Relaxed crystal structures

InAl3Sb4 (P-43m), relaxed in r2SCAN+rVV10:
{"group": "P-43m", "cell": {"a": 6.245}, "sites": [["In", "1a", 0, 0, 0], ["Al", "3c", 0, 0.5, 0.5], ["Sb", "4e", 0.2582, 0.2582, 0.2582]]}

In2AlN3 (Cmc21), relaxed in r2SCAN+rVV10:
{"group": "Cmc2_1", "cell": {"a": 3.359, "b": 17.654, "c": 5.49}, "sites": [["Al", "4a", 0, 0.1113, 0], ["In", "4a", 0, 0.4461, 0.0004], ["In", "4a", 0, 0.7773, -0.0043], ["N", "4a", 0, 0.1107, 0.3435], ["N", "4a", 0, 0.4348, 0.3971], ["N", "4a", 0, 0.7887, 0.3855]]}

InAl2N3 (Cmc21), relaxed in r2SCAN+rVV10:
{"group": "Cmc2_1", "cell": {"a": 9.744, "b": 5.602, "c": 5.19}, "sites": [["In", "4a", 0, 0.178, 0], ["Al", "8b", 0.1717, 0.3367, 0.4944], ["N", "4a", 0, 0.2013, 0.5798], ["N", "8b", 0.185, 0.3514, 0.1299]]}

InAl3P4 (P-43m), relaxed in r2SCAN+rVV10:
{"group": "P-43m", "cell": {"a": 5.568}, "sites": [["In", "1a", 0, 0, 0], ["Al", "3c", 0, 0.5, 0.5], ["P", "4e", 0.261, 0.261, 0.261]]}
